Relaxed structures from a DFT study of an adlayer of CH3 on Al-terminated θ-CuAl2(001)

They can include metastable forms and reference structures, such as a clean host or a free molecule. Learned potentials proposed many of the starting structures, and made any amorphous part.

A slab (Al64C10Cu24H30), relaxed in rev-vdW-DF2 with the first 48 atoms held:
128
Lattice="12.0884 0 0 0 12.0884 0 0 0 22.5" pbc="T T F"
Al 3.979 0.957 6
Al 10.023 0.957 6
Al 0.957 2.065 6
Al 7.001 2.065 6
Al 5.088 3.979 6
Al 11.132 3.979 6
Al 2.065 5.088 6
Al 8.11 5.088 6
Al 3.979 7.001 6
Al 10.023 7.001 6
Al 0.957 8.11 6
Al 7.001 8.11 6
Al 5.088 10.023 6
Al 11.132 10.023 6
Al 2.065 11.132 6
Al 8.11 11.132 6
Cu 0 0 7.218
Cu 6.044 0 7.218
Cu 3.022 3.022 7.218
Cu 9.066 3.022 7.218
Cu 0 6.044 7.218
Cu 6.044 6.044 7.218
Cu 3.022 9.066 7.218
Cu 9.066 9.066 7.218
Al 2.065 0.957 8.435
Al 8.11 0.957 8.435
Al 5.088 2.065 8.435
Al 11.132 2.065 8.435
Al 0.957 3.979 8.435
Al 7.001 3.979 8.435
Al 3.979 5.088 8.435
Al 10.023 5.088 8.435
Al 2.065 7.001 8.435
Al 8.11 7.001 8.435
Al 5.088 8.11 8.435
Al 11.132 8.11 8.435
Al 0.957 10.023 8.435
Al 7.001 10.023 8.435
Al 3.979 11.132 8.435
Al 10.023 11.132 8.435
Cu 0 0 9.653
Cu 6.044 0 9.653
Cu 3.022 3.022 9.653
Cu 9.066 3.022 9.653
Cu 0 6.044 9.653
Cu 6.044 6.044 9.653
Cu 3.022 9.066 9.653
Cu 9.066 9.066 9.653
Al 0.917 2.087 10.75
Al 8.136 11.187 10.725
Al 3.923 0.917 10.831
Al 5.098 3.964 10.762
Al 10.024 6.962 10.807
Al 1.023 8.062 10.85
Al 6.943 8.113 10.811
Al 5.038 10.043 10.833
Al 11.162 9.974 10.765
Al 10.041 1.008 10.876
Al 7.051 2.041 10.862
Al 11.058 4.025 10.878
Al 8.092 5.028 10.862
Al 2.11 5.132 10.864
Al 2.061 11.123 10.885
Al 4.005 7.01 10.979
Cu 12.052 0.024 12.121
Cu 3 2.999 12.072
Cu 6.041 5.993 12.15
Cu 9.104 9.019 12.071
Cu 6.022 12.086 12.1
Cu 12.067 6.081 12.189
Cu 3.053 9.046 12.212
Cu 9.053 3.002 12.256
Al 5.255 2.199 12.918
Al 0.747 3.81 12.931
Al 8.301 6.796 12.945
Al 0.697 9.94 12.991
Al 7.021 9.932 12.963
Al 9.766 11.25 12.957
Al 1.69 1.291 13.382
Al 4.294 4.71 13.402
Al 5.153 7.924 13.505
Al 4.486 10.674 13.523
Al 7.859 1.05 13.588
Al 10.893 1.806 13.605
Al 7.189 4.159 13.604
Al 10.232 4.901 13.615
Al 1.563 7.473 13.564
Al 10.832 8.005 13.604
C 2.139 1.174 15.308
C 3.616 4.589 15.273
H 2.517 4.653 15.297
C 7.318 0.999 15.519
C 10.87 1.301 15.547
H 3.208 1.353 15.481
C 1.767 7.328 15.535
C 5.422 7.646 15.47
C 10.382 8.247 15.54
C 4.328 10.877 15.491
H 3.89 3.58 15.621
C 7.29 4.441 15.586
C 10.628 4.764 15.574
H 11.257 0.275 15.656
H 6.251 1.233 15.655
H 5.554 6.593 15.741
H 6.356 8.175 15.732
H 10.426 9.331 15.748
H 1.857 0.226 15.786
H 1.587 1.988 15.803
H 11.707 4.867 15.77
H 2.79 7.092 15.845
H 9.367 7.9 15.79
H 4.438 11.912 15.831
H 7.495 5.488 15.852
H 5.143 10.292 15.94
H 3.374 10.482 15.872
H 7.485 12.06 15.886
H 9.872 1.333 16
H 8.08 3.824 16.033
H 10.298 3.811 16.006
H 6.335 4.148 16.048
H 4.02 5.318 15.984
H 1.093 6.568 15.957
H 1.495 8.305 15.965
H 11.526 1.968 16.126
H 10.106 5.573 16.104
H 4.621 8.072 16.088
H 7.887 1.684 16.16
H 11.094 7.748 16.212

A slab (Al64C10Cu24H30), relaxed in rev-vdW-DF2 with the first 48 atoms held:
128
Lattice="12.0884 0 0 0 12.0884 0 0 0 22.5" pbc="T T F"
Al 3.979 0.957 6
Al 10.023 0.957 6
Al 0.957 2.065 6
Al 7.001 2.065 6
Al 5.088 3.979 6
Al 11.132 3.979 6
Al 2.065 5.088 6
Al 8.11 5.088 6
Al 3.979 7.001 6
Al 10.023 7.001 6
Al 0.957 8.11 6
Al 7.001 8.11 6
Al 5.088 10.023 6
Al 11.132 10.023 6
Al 2.065 11.132 6
Al 8.11 11.132 6
Cu 0 0 7.218
Cu 6.044 0 7.218
Cu 3.022 3.022 7.218
Cu 9.066 3.022 7.218
Cu 0 6.044 7.218
Cu 6.044 6.044 7.218
Cu 3.022 9.066 7.218
Cu 9.066 9.066 7.218
Al 2.065 0.957 8.435
Al 8.11 0.957 8.435
Al 5.088 2.065 8.435
Al 11.132 2.065 8.435
Al 0.957 3.979 8.435
Al 7.001 3.979 8.435
Al 3.979 5.088 8.435
Al 10.023 5.088 8.435
Al 2.065 7.001 8.435
Al 8.11 7.001 8.435
Al 5.088 8.11 8.435
Al 11.132 8.11 8.435
Al 0.957 10.023 8.435
Al 7.001 10.023 8.435
Al 3.979 11.132 8.435
Al 10.023 11.132 8.435
Cu 0 0 9.653
Cu 6.044 0 9.653
Cu 3.022 3.022 9.653
Cu 9.066 3.022 9.653
Cu 0 6.044 9.653
Cu 6.044 6.044 9.653
Cu 3.022 9.066 9.653
Cu 9.066 9.066 9.653
Al 9.977 0.881 10.73
Al 3.933 6.925 10.73
Al 1.005 2.059 10.808
Al 6.954 2.059 10.809
Al 11.151 3.977 10.775
Al 8.188 5.147 10.841
Al 0.909 8.105 10.808
Al 7.049 8.104 10.808
Al 5.107 10.021 10.775
Al 2.143 11.192 10.841
Al 5.037 4.01 10.878
Al 2.023 5.023 10.876
Al 11.08 10.055 10.879
Al 8.067 11.067 10.876
Al 4.01 0.993 11.028
Al 10.054 7.038 11.028
Cu 0.046 0.012 12.092
Cu 9.082 3.017 12.066
Cu 6.09 6.055 12.091
Cu 3.038 9.062 12.065
Cu 12.087 6.006 12.178
Cu 6.044 12.05 12.178
Cu 3.051 3.054 12.254
Cu 9.095 9.098 12.255
Al 11.251 2.171 12.933
Al 6.903 3.834 12.927
Al 5.207 8.214 12.932
Al 0.859 9.879 12.928
Al 8.361 0.793 12.977
Al 2.315 6.838 12.976
Al 10.329 4.729 13.438
Al 4.286 10.772 13.437
Al 1.721 1.328 13.478
Al 5.07 1.936 13.527
Al 7.765 7.371 13.477
Al 11.115 7.98 13.53
Al 1.175 4.228 13.612
Al 4.291 4.976 13.587
Al 7.22 10.274 13.613
Al 10.336 11.02 13.59
H 8.672 4.168 15.332
C 9.739 4.438 15.33
H 2.624 10.216 15.329
C 3.694 10.48 15.328
C 1.685 1.013 15.441
C 7.726 7.055 15.44
C 5.268 1.698 15.5
C 4.685 5.09 15.543
C 11.312 7.741 15.504
C 10.732 11.135 15.546
C 1.253 4.49 15.597
C 7.297 10.532 15.598
H 10.292 3.558 15.699
H 7.506 6.008 15.677
H 4.241 9.596 15.694
H 1.46 12.054 15.678
H 10.739 0.115 15.82
H 5.211 0.654 15.831
H 6.274 2.071 15.758
H 5.661 4.666 15.816
H 4.691 6.159 15.819
H 11.264 6.697 15.833
H 0.227 8.123 15.763
H 11.709 10.709 15.818
H 2.622 1.293 15.939
H 0.876 1.63 15.86
H 1.557 5.51 15.874
H 8.66 7.341 15.941
H 6.912 7.668 15.857
H 7.599 11.553 15.876
H 0.263 4.301 16.038
H 9.888 5.263 16.036
H 6.307 10.341 16.038
H 3.846 11.302 16.037
H 4.544 2.295 16.072
H 1.959 3.784 16.057
H 3.916 4.595 16.15
H 10.582 8.332 16.076
H 8.003 9.827 16.057
H 9.963 10.64 16.153

A slab (Al64C12Cu24H36), relaxed in rev-vdW-DF2 with the first 48 atoms held:
136
Lattice="12.0884 0 0 0 12.0884 0 0 0 22.5" pbc="T T F"
Al 3.979 0.957 6
Al 10.023 0.957 6
Al 0.957 2.065 6
Al 7.001 2.065 6
Al 5.088 3.979 6
Al 11.132 3.979 6
Al 2.065 5.088 6
Al 8.11 5.088 6
Al 3.979 7.001 6
Al 10.023 7.001 6
Al 0.957 8.11 6
Al 7.001 8.11 6
Al 5.088 10.023 6
Al 11.132 10.023 6
Al 2.065 11.132 6
Al 8.11 11.132 6
Cu 0 0 7.218
Cu 6.044 0 7.218
Cu 3.022 3.022 7.218
Cu 9.066 3.022 7.218
Cu 0 6.044 7.218
Cu 6.044 6.044 7.218
Cu 3.022 9.066 7.218
Cu 9.066 9.066 7.218
Al 2.065 0.957 8.435
Al 8.11 0.957 8.435
Al 5.088 2.065 8.435
Al 11.132 2.065 8.435
Al 0.957 3.979 8.435
Al 7.001 3.979 8.435
Al 3.979 5.088 8.435
Al 10.023 5.088 8.435
Al 2.065 7.001 8.435
Al 8.11 7.001 8.435
Al 5.088 8.11 8.435
Al 11.132 8.11 8.435
Al 0.957 10.023 8.435
Al 7.001 10.023 8.435
Al 3.979 11.132 8.435
Al 10.023 11.132 8.435
Cu 0 0 9.653
Cu 6.044 0 9.653
Cu 3.022 3.022 9.653
Cu 9.066 3.022 9.653
Cu 0 6.044 9.653
Cu 6.044 6.044 9.653
Cu 3.022 9.066 9.653
Cu 9.066 9.066 9.653
Al 9.949 0.882 10.825
Al 7.006 2.025 10.814
Al 0.969 2.095 10.767
Al 5.075 3.95 10.768
Al 11.126 4.019 10.813
Al 8.184 5.163 10.825
Al 3.905 6.926 10.825
Al 0.962 8.069 10.814
Al 7.013 8.139 10.768
Al 11.119 9.994 10.768
Al 5.082 10.063 10.813
Al 2.14 11.207 10.825
Al 4.011 0.984 11.02
Al 2.032 5.061 11.019
Al 10.055 7.028 11.019
Al 8.076 11.105 11.019
Cu 0.001 0 12.024
Cu 6.045 6.045 12.024
Cu 9.066 3.021 12.077
Cu 3.022 9.066 12.077
Cu 6.043 0 12.249
Cu 3.022 3.023 12.187
Cu 12.087 6.044 12.249
Cu 9.066 9.067 12.187
Al 11.284 2.174 12.873
Al 6.847 3.871 12.873
Al 5.241 8.218 12.873
Al 0.803 9.915 12.873
Al 1.784 1.165 13.327
Al 4.256 4.887 13.323
Al 7.829 7.207 13.327
Al 10.301 10.93 13.325
Al 7.777 1.362 13.475
Al 10.352 4.683 13.473
Al 1.734 7.405 13.474
Al 4.309 10.727 13.473
Al 4.932 1.976 13.558
Al 1.111 4.073 13.558
Al 10.976 8.019 13.559
Al 7.155 10.117 13.558
C 4.418 5.377 15.249
H 10.859 0.355 15.335
C 1.63 0.672 15.252
H 7.277 5.694 15.336
H 4.815 6.399 15.334
C 7.674 6.716 15.252
C 10.464 11.42 15.25
H 1.233 11.738 15.335
C 8.049 1.601 15.436
C 10.078 4.441 15.433
C 2.005 7.646 15.436
C 4.034 10.485 15.434
C 4.749 1.967 15.55
C 1.29 4.084 15.55
C 7.335 10.128 15.55
C 10.794 8.01 15.55
H 0.883 1.348 15.695
H 9.083 1.424 15.749
H 7.809 2.651 15.663
H 10.326 3.393 15.658
H 9.041 4.607 15.744
H 5.169 4.7 15.686
H 6.928 7.393 15.695
H 3.04 7.471 15.749
H 1.764 8.695 15.662
H 4.282 9.437 15.658
H 2.998 10.652 15.745
H 11.215 10.745 15.687
H 2.548 0.747 15.841
H 3.505 5.299 15.844
H 8.592 6.791 15.842
H 9.55 11.341 15.845
H 3.814 2.442 15.872
H 2.227 3.613 15.876
H 9.859 8.485 15.872
H 8.271 9.656 15.875
H 4.798 0.967 15.997
H 7.386 0.969 16.04
H 5.579 2.555 15.967
H 0.462 3.493 15.965
H 1.236 5.084 15.996
H 10.733 5.077 16.041
H 1.344 7.014 16.04
H 10.842 7.01 15.998
H 11.623 8.598 15.967
H 6.506 9.539 15.966
H 4.69 11.121 16.041
H 7.282 11.129 15.997

A slab (Al64C12Cu24H36), relaxed in rev-vdW-DF2 with the first 48 atoms held:
136
Lattice="12.0884 0 0 0 12.0884 0 0 0 22.5" pbc="T T F"
Al 3.979 0.957 6
Al 10.023 0.957 6
Al 0.957 2.065 6
Al 7.001 2.065 6
Al 5.088 3.979 6
Al 11.132 3.979 6
Al 2.065 5.088 6
Al 8.11 5.088 6
Al 3.979 7.001 6
Al 10.023 7.001 6
Al 0.957 8.11 6
Al 7.001 8.11 6
Al 5.088 10.023 6
Al 11.132 10.023 6
Al 2.065 11.132 6
Al 8.11 11.132 6
Cu 0 0 7.218
Cu 6.044 0 7.218
Cu 3.022 3.022 7.218
Cu 9.066 3.022 7.218
Cu 0 6.044 7.218
Cu 6.044 6.044 7.218
Cu 3.022 9.066 7.218
Cu 9.066 9.066 7.218
Al 2.065 0.957 8.435
Al 8.11 0.957 8.435
Al 5.088 2.065 8.435
Al 11.132 2.065 8.435
Al 0.957 3.979 8.435
Al 7.001 3.979 8.435
Al 3.979 5.088 8.435
Al 10.023 5.088 8.435
Al 2.065 7.001 8.435
Al 8.11 7.001 8.435
Al 5.088 8.11 8.435
Al 11.132 8.11 8.435
Al 0.957 10.023 8.435
Al 7.001 10.023 8.435
Al 3.979 11.132 8.435
Al 10.023 11.132 8.435
Cu 0 0 9.653
Cu 6.044 0 9.653
Cu 3.022 3.022 9.653
Cu 9.066 3.022 9.653
Cu 0 6.044 9.653
Cu 6.044 6.044 9.653
Cu 3.022 9.066 9.653
Cu 9.066 9.066 9.653
Al 10.005 0.926 10.767
Al 4.038 0.982 10.848
Al 7.019 2.004 10.837
Al 5.109 3.957 10.762
Al 6.979 8.132 10.763
Al 5.069 10.085 10.837
Al 8.05 11.106 10.848
Al 2.084 11.163 10.767
Al 0.934 2.104 10.856
Al 11.142 3.963 10.871
Al 2.073 5.101 10.86
Al 8.149 5.103 10.86
Al 3.94 6.985 10.86
Al 10.015 6.987 10.86
Al 0.946 8.124 10.871
Al 11.154 9.984 10.856
Cu 0 0 12.102
Cu 9.076 2.944 12.123
Cu 3.072 3.048 12.123
Cu 0.001 6.044 12.107
Cu 6.044 6.044 12.092
Cu 9.016 9.039 12.123
Cu 3.012 9.144 12.123
Cu 6.044 0 12.236
Al 2.281 0.818 12.918
Al 6.832 3.753 12.896
Al 5.256 8.336 12.897
Al 9.806 11.27 12.918
Al 1.086 4.076 13.217
Al 10.05 5 13.168
Al 2.041 7.086 13.168
Al 11.004 8.013 13.216
Al 10.732 1.627 13.5
Al 4.39 4.732 13.489
Al 7.697 7.357 13.49
Al 1.355 10.461 13.499
Al 7.879 1.163 13.61
Al 4.862 1.861 13.604
Al 7.225 10.227 13.603
Al 4.208 10.926 13.609
C 9.774 4.886 15.131
C 2.314 7.201 15.131
C 1.049 3.979 15.199
C 11.04 8.107 15.199
H 8.806 4.418 15.355
H 3.281 7.67 15.357
C 11.027 1.403 15.469
C 4.288 1.763 15.53
H 2.094 4.004 15.536
H 10.558 4.208 15.495
C 4.625 5.049 15.45
C 7.465 7.039 15.452
H 1.529 7.878 15.495
H 9.996 8.081 15.535
C 7.801 10.325 15.529
C 1.059 10.685 15.468
C 7.625 1.638 15.551
H 3.225 2.042 15.615
H 0.597 3.074 15.611
H 0.527 4.851 15.617
H 11.562 7.233 15.614
H 11.493 9.01 15.613
H 8.862 10.042 15.614
C 4.462 10.451 15.55
H -0.001 1.218 15.686
H 7.492 2.722 15.695
H 9.853 5.824 15.687
H 7.335 5.97 15.653
H 4.755 6.119 15.651
H 2.235 6.262 15.686
H 4.592 9.367 15.695
H 12.087 10.868 15.685
H 10.474 0.501 15.777
H 5.554 4.541 15.751
H 6.536 7.548 15.753
H 1.611 11.587 15.776
H 4.408 0.77 15.976
H 6.748 1.142 15.986
H 5.34 10.945 15.985
H 7.684 11.319 15.975
H 8.507 1.335 16.131
H 10.674 2.24 16.086
H 4.869 2.473 16.133
H 3.818 4.673 16.092
H 8.272 7.416 16.092
H 7.217 9.618 16.134
H 1.413 9.848 16.085
H 3.581 10.757 16.131

A slab (Al64C12Cu24H36), relaxed in rev-vdW-DF2 with the first 48 atoms held:
136
Lattice="12.0884 0 0 0 12.0884 0 0 0 22.5" pbc="T T F"
Al 3.979 0.957 6
Al 10.023 0.957 6
Al 0.957 2.065 6
Al 7.001 2.065 6
Al 5.088 3.979 6
Al 11.132 3.979 6
Al 2.065 5.088 6
Al 8.11 5.088 6
Al 3.979 7.001 6
Al 10.023 7.001 6
Al 0.957 8.11 6
Al 7.001 8.11 6
Al 5.088 10.023 6
Al 11.132 10.023 6
Al 2.065 11.132 6
Al 8.11 11.132 6
Cu 0 0 7.218
Cu 6.044 0 7.218
Cu 3.022 3.022 7.218
Cu 9.066 3.022 7.218
Cu 0 6.044 7.218
Cu 6.044 6.044 7.218
Cu 3.022 9.066 7.218
Cu 9.066 9.066 7.218
Al 2.065 0.957 8.435
Al 8.11 0.957 8.435
Al 5.088 2.065 8.435
Al 11.132 2.065 8.435
Al 0.957 3.979 8.435
Al 7.001 3.979 8.435
Al 3.979 5.088 8.435
Al 10.023 5.088 8.435
Al 2.065 7.001 8.435
Al 8.11 7.001 8.435
Al 5.088 8.11 8.435
Al 11.132 8.11 8.435
Al 0.957 10.023 8.435
Al 7.001 10.023 8.435
Al 3.979 11.132 8.435
Al 10.023 11.132 8.435
Cu 0 0 9.653
Cu 6.044 0 9.653
Cu 3.022 3.022 9.653
Cu 9.066 3.022 9.653
Cu 0 6.044 9.653
Cu 6.044 6.044 9.653
Cu 3.022 9.066 9.653
Cu 9.066 9.066 9.653
Al 10.001 0.935 10.762
Al 4.04 0.975 10.837
Al 7.026 2.006 10.848
Al 5.118 3.96 10.767
Al 6.97 8.128 10.767
Al 5.062 10.082 10.848
Al 8.048 11.113 10.838
Al 2.087 11.153 10.762
Al 0.941 2.105 10.86
Al 11.145 3.971 10.86
Al 2.08 5.098 10.87
Al 8.149 5.111 10.856
Al 3.939 6.978 10.856
Al 10.008 6.991 10.871
Al 0.943 8.117 10.861
Al 11.148 9.983 10.861
Cu 0 0 12.091
Cu 3.099 3.032 12.122
Cu 9.092 2.972 12.123
Cu 0 6.044 12.108
Cu 6.044 6.044 12.101
Cu 2.996 9.115 12.123
Cu 8.989 9.056 12.123
Cu 6.044 0 12.236
Al 2.291 0.787 12.897
Al 6.862 3.763 12.918
Al 5.226 8.325 12.917
Al 9.797 11.3 12.897
Al 1.048 4.009 13.172
Al 10.124 4.954 13.22
Al 1.964 7.133 13.22
Al 11.04 8.078 13.173
Al 10.777 1.656 13.484
Al 4.414 4.69 13.496
Al 7.674 7.397 13.496
Al 1.31 10.432 13.483
Al 7.906 1.181 13.602
Al 4.882 1.835 13.608
Al 7.206 10.252 13.608
Al 4.182 10.906 13.603
C 1.163 3.736 15.135
C 10.927 8.348 15.137
C 10.029 4.992 15.202
C 2.064 7.098 15.202
C 11.1 1.425 15.445
H 1.654 2.779 15.359
H 10.438 9.305 15.364
C 0.985 10.665 15.444
C 4.408 1.583 15.549
C 7.807 1.75 15.53
H 10.01 3.949 15.544
H 1.818 4.536 15.505
C 4.64 4.985 15.464
C 7.448 7.101 15.464
H 10.272 7.548 15.506
H 2.064 8.143 15.54
C 4.279 10.336 15.53
C 7.678 10.502 15.549
H 0.082 1.3 15.644
H 8.072 2.816 15.618
H 9.146 5.486 15.615
H 10.924 5.479 15.614
H 1.18 6.596 15.619
H 2.957 6.623 15.613
H 4.015 9.27 15.618
H 12.002 10.79 15.641
H 10.596 0.493 15.747
H 3.324 1.456 15.696
H 0.22 3.788 15.686
H 4.822 6.046 15.681
H 7.273 6.039 15.682
H 11.871 8.293 15.686
H 8.763 10.625 15.697
H 1.488 11.597 15.745
H 5.543 4.435 15.771
H 6.542 7.647 15.77
H 4.901 0.703 15.983
H 6.817 1.615 15.979
H 5.268 10.473 15.981
H 7.189 11.384 15.983
H 8.528 1.177 16.129
H 10.72 2.23 16.086
H 4.718 2.463 16.13
H 3.804 4.629 16.081
H 8.282 7.463 16.081
H 7.365 9.624 16.129
H 1.364 9.861 16.086
H 3.558 10.91 16.128

A slab (Al64C12Cu24H36), relaxed in rev-vdW-DF2 with the first 48 atoms held:
136
Lattice="12.0884 0 0 0 12.0884 0 0 0 22.5" pbc="T T F"
Al 3.979 0.957 6
Al 10.023 0.957 6
Al 0.957 2.065 6
Al 7.001 2.065 6
Al 5.088 3.979 6
Al 11.132 3.979 6
Al 2.065 5.088 6
Al 8.11 5.088 6
Al 3.979 7.001 6
Al 10.023 7.001 6
Al 0.957 8.11 6
Al 7.001 8.11 6
Al 5.088 10.023 6
Al 11.132 10.023 6
Al 2.065 11.132 6
Al 8.11 11.132 6
Cu 0 0 7.218
Cu 6.044 0 7.218
Cu 3.022 3.022 7.218
Cu 9.066 3.022 7.218
Cu 0 6.044 7.218
Cu 6.044 6.044 7.218
Cu 3.022 9.066 7.218
Cu 9.066 9.066 7.218
Al 2.065 0.957 8.435
Al 8.11 0.957 8.435
Al 5.088 2.065 8.435
Al 11.132 2.065 8.435
Al 0.957 3.979 8.435
Al 7.001 3.979 8.435
Al 3.979 5.088 8.435
Al 10.023 5.088 8.435
Al 2.065 7.001 8.435
Al 8.11 7.001 8.435
Al 5.088 8.11 8.435
Al 11.132 8.11 8.435
Al 0.957 10.023 8.435
Al 7.001 10.023 8.435
Al 3.979 11.132 8.435
Al 10.023 11.132 8.435
Cu 0 0 9.653
Cu 6.044 0 9.653
Cu 3.022 3.022 9.653
Cu 9.066 3.022 9.653
Cu 0 6.044 9.653
Cu 6.044 6.044 9.653
Cu 3.022 9.066 9.653
Cu 9.066 9.066 9.653
Al 6.987 2.067 10.833
Al 5.129 3.937 10.807
Al 11.168 3.935 10.813
Al 2.11 5.127 10.774
Al 8.139 5.12 10.78
Al 10.075 7.063 10.827
Al 7.064 8.057 10.844
Al 0.906 8.185 10.791
Al 5.136 9.995 10.758
Al 11.12 10.056 10.848
Al 8.143 11.159 10.842
Al 3.916 0.915 10.851
Al 10.021 0.954 10.868
Al 0.95 2.036 10.852
Al 4.07 7.062 10.868
Al 2.044 11.096 10.963
Cu 2.981 3.05 12.093
Cu 9.041 3.068 12.093
Cu 0.068 5.992 12.1
Cu 3.152 9.122 12.136
Cu 6.022 12.067 12.076
Cu 6.165 6.044 12.196
Cu 9.158 9.067 12.172
Cu 0.015 12.028 12.166
Al 4.017 5.182 12.934
Al 9.937 5.343 12.887
Al 2.133 7.053 12.946
Al 6.894 9.79 12.899
Al 8.115 0.976 13.088
Al 5.1 2.071 13.075
Al 11.16 2.094 13.094
Al 1.993 1.06 13.228
Al 11.152 7.858 13.51
Al 1.193 9.88 13.484
Al 4.476 10.757 13.55
Al 1.494 4.479 13.599
Al 7.547 4.453 13.593
Al 8.028 7.266 13.603
Al 4.956 7.882 13.581
Al 10.601 10.594 13.556
C 7.965 0.466 15
C 5.006 2.648 14.984
C 11.022 2.647 15.004
H 4.918 3.743 15.083
H 10.996 3.742 15.115
H 7.897 11.463 15.111
C 1.937 0.959 15.216
H 6.996 0.871 15.323
H 10.037 2.277 15.326
H 4.061 2.223 15.352
C 11.124 7.266 15.44
C 1.618 9.642 15.436
H 1.002 0.46 15.509
C 4.587 7.411 15.503
C 7.886 7.815 15.53
H 2.595 9.154 15.543
C 10.531 10.886 15.529
C 4.739 11.047 15.517
H 1.924 1.982 15.618
C 7.672 4.243 15.577
C 1.632 4.567 15.595
H 10.436 6.431 15.643
H 4.885 0.026 15.731
H 2.771 0.421 15.678
H 8.739 0.833 15.683
H 11.786 2.242 15.678
H 5.809 2.324 15.655
H 0.05 6.92 15.69
H 3.55 7.09 15.677
H 8.749 8.459 15.748
H 5.246 6.581 15.805
H 6.978 8.386 15.76
H 5.668 10.53 15.807
H 10.649 11.95 15.778
H 7.744 3.186 15.867
H 2.571 4.085 15.909
H 8.594 4.741 15.913
H 1.701 5.624 15.893
H 0.868 8.976 15.884
H 11.369 10.346 15.988
H 9.602 10.524 15.989
H 1.63 10.571 16.019
H 6.825 4.693 16.115
H 10.864 8.083 16.129
H 0.805 4.115 16.155
H 7.923 6.956 16.217
H 4.792 8.258 16.176
H 3.928 10.67 16.151

A slab (Al64C13Cu24H39), relaxed in rev-vdW-DF2 with the first 48 atoms held:
140
Lattice="12.0884 0 0 0 12.0884 0 0 0 22.5" pbc="T T F"
Al 3.979 0.957 6
Al 10.023 0.957 6
Al 0.957 2.065 6
Al 7.001 2.065 6
Al 5.088 3.979 6
Al 11.132 3.979 6
Al 2.065 5.088 6
Al 8.11 5.088 6
Al 3.979 7.001 6
Al 10.023 7.001 6
Al 0.957 8.11 6
Al 7.001 8.11 6
Al 5.088 10.023 6
Al 11.132 10.023 6
Al 2.065 11.132 6
Al 8.11 11.132 6
Cu 0 0 7.218
Cu 6.044 0 7.218
Cu 3.022 3.022 7.218
Cu 9.066 3.022 7.218
Cu 0 6.044 7.218
Cu 6.044 6.044 7.218
Cu 3.022 9.066 7.218
Cu 9.066 9.066 7.218
Al 2.065 0.957 8.435
Al 8.11 0.957 8.435
Al 5.088 2.065 8.435
Al 11.132 2.065 8.435
Al 0.957 3.979 8.435
Al 7.001 3.979 8.435
Al 3.979 5.088 8.435
Al 10.023 5.088 8.435
Al 2.065 7.001 8.435
Al 8.11 7.001 8.435
Al 5.088 8.11 8.435
Al 11.132 8.11 8.435
Al 0.957 10.023 8.435
Al 7.001 10.023 8.435
Al 3.979 11.132 8.435
Al 10.023 11.132 8.435
Cu 0 0 9.653
Cu 6.044 0 9.653
Cu 3.022 3.022 9.653
Cu 9.066 3.022 9.653
Cu 0 6.044 9.653
Cu 6.044 6.044 9.653
Cu 3.022 9.066 9.653
Cu 9.066 9.066 9.653
Al 9.956 0.892 10.809
Al 7.03 2.018 10.82
Al 0.998 2.095 10.809
Al 5.08 3.95 10.778
Al 11.162 4.019 10.808
Al 8.169 5.17 10.809
Al 3.916 6.939 10.756
Al 0.928 8.097 10.781
Al 11.084 10.047 10.816
Al 8.078 11.1 10.846
Al 2.145 11.192 10.813
Al 6.973 8.124 10.869
Al 5.1 9.996 10.87
Al 4.046 1.003 10.995
Al 2.039 5.056 10.978
Al 10.075 7.067 10.999
Cu 0.039 0.04 12.056
Cu 9.111 3.074 12.062
Cu 5.983 6.02 12.053
Cu 2.989 9.008 12.056
Cu 6.111 0.011 12.181
Cu 3.06 3.027 12.227
Cu 0.014 6.073 12.24
Cu 9.072 9.131 12.182
Al 11.269 2.198 12.879
Al 6.914 3.792 12.876
Al 0.762 9.937 12.876
Al 8.087 6.987 13.079
Al 3.974 11.105 13.085
Al 4.806 7.834 13.223
Al 10.262 11.178 13.45
Al 8.161 1.202 13.452
Al 1.676 1.317 13.506
Al 1.159 4.166 13.535
Al 4.45 4.685 13.53
Al 10.405 4.688 13.525
Al 1.655 7.479 13.542
Al 5.052 1.894 13.569
Al 10.954 8.075 13.571
Al 7.556 10.582 13.551
C 7.97 6.516 15.002
C 3.53 11.007 15.014
H 7.385 5.594 15.128
C 5.07 8.129 15.154
H 2.668 10.342 15.165
C 8.237 1.714 15.394
H 5.854 8.858 15.357
C 10.75 11.234 15.398
C 1.331 1.112 15.465
C 5.042 1.625 15.549
C 1.436 4.247 15.507
C 10.256 4.377 15.496
C 4.535 4.88 15.515
H 8.909 6.415 15.542
H 7.407 7.337 15.464
C 1.79 7.577 15.535
C 10.674 8.056 15.55
C 7.415 10.446 15.541
H 4.404 10.543 15.489
H 3.343 11.949 15.524
H 7.877 2.738 15.565
H 5.348 7.19 15.641
H 4.144 8.495 15.605
H 11.755 10.831 15.581
H 1.213 0.057 15.733
H 10.75 0.193 15.732
H 0.39 1.626 15.705
H 9.286 1.676 15.722
H 10.675 3.384 15.713
H 5.423 0.633 15.822
H 2.313 3.654 15.785
H 9.217 4.374 15.841
H 5.571 5.115 15.799
H 9.684 8.446 15.815
H 1.826 8.637 15.832
H 1.569 5.253 15.908
H 3.881 5.661 15.916
H 7.696 9.454 15.925
H 6.418 10.703 15.924
H 7.657 1.04 16.033
H 4.053 1.751 16.008
H 5.71 2.375 15.991
H 0.569 3.799 16.004
H 4.262 3.939 16
H 0.9 7.135 15.993
H 2.674 7.084 15.953
H 10.787 7.063 16.001
H 11.427 8.713 16.004
H 10.047 10.675 16.024
H 8.12 11.169 15.967
H 2.111 1.548 16.101
H 10.823 5.11 16.084
